Tetragonal SrCaMg8Ge6 from first principles

This crystal was modelled from SrMg4Ge3 (P4/mmm; itself a constructed crystal) by replacing 50% of the Sr by Ca in an ordered pattern.

We optimised the atoms and lattice with plane-wave r2SCAN in VASP, keeping the symmetry. We then ran revTPSS (VASP) on the result. For comparison we relaxed it with PBEsol (Quantum ESPRESSO) and the machine-learned potential MACE-MPA-0.

Computing times, on virtual CPUs of a shared Intel Xeon server
Method | k-points | One run
r2SCAN (VASP) | 5×5×5 | not given
r2SCAN (GPAW) | 5×5×5 | 25 min on 8 CPUs
PBEsol (Quantum ESPRESSO) | 5×5×5 | not given
revTPSS (VASP) | 5×5×5 | not given
TM (VASP) | 5×5×5 | not given
HSE06 (VASP) | 6×6×6 | not given
MACE-MPA-0 | n/a | under 1 s on 1 CPU
One run is the wall time to compute the 16-atom cell from scratch, at fixed geometry with those k-points, plus any analysis of its bands, orbitals and charges, which differs between methods. HSE06 (VASP) takes its exact exchange from every second k-point along each axis.

The density of states is a broadened average over interpolated bands, and can be 20% or more from the value at the Fermi level itself.

Tetragonal, I4/mmm (No. 139), with a = 6.362 Å, c = 17.523 Å
Mg 16m (0.249, 0.249, 0.1589)
Ge 4e (0, 0, 0.2504), 8g (0, 1/2, 0.0721)
Ca 2a (0, 0, 0)
Sr 2b (0, 0, 1/2)

Property | r2SCAN | PBEsol | MACE-MPA-0 | revTPSS
Formation energy (eV/atom) | −0.441 | −0.385 | −0.373 | n/a
Volume per atom (Å³) | 22.17 | 22.05 | 22.56 | n/a
Bulk modulus (GPa) | n/a | n/a | 48 | n/a
Density of states within 0.4 eV of E_F (states/eV per atom) | 0.15 | 0.21 | n/a | 0.20

It has no band gap in r2SCAN. It has none in HSE06 either.

At 0 K, MACE-MPA-0 finds no imaginary vibration in a supercell of 64 atoms.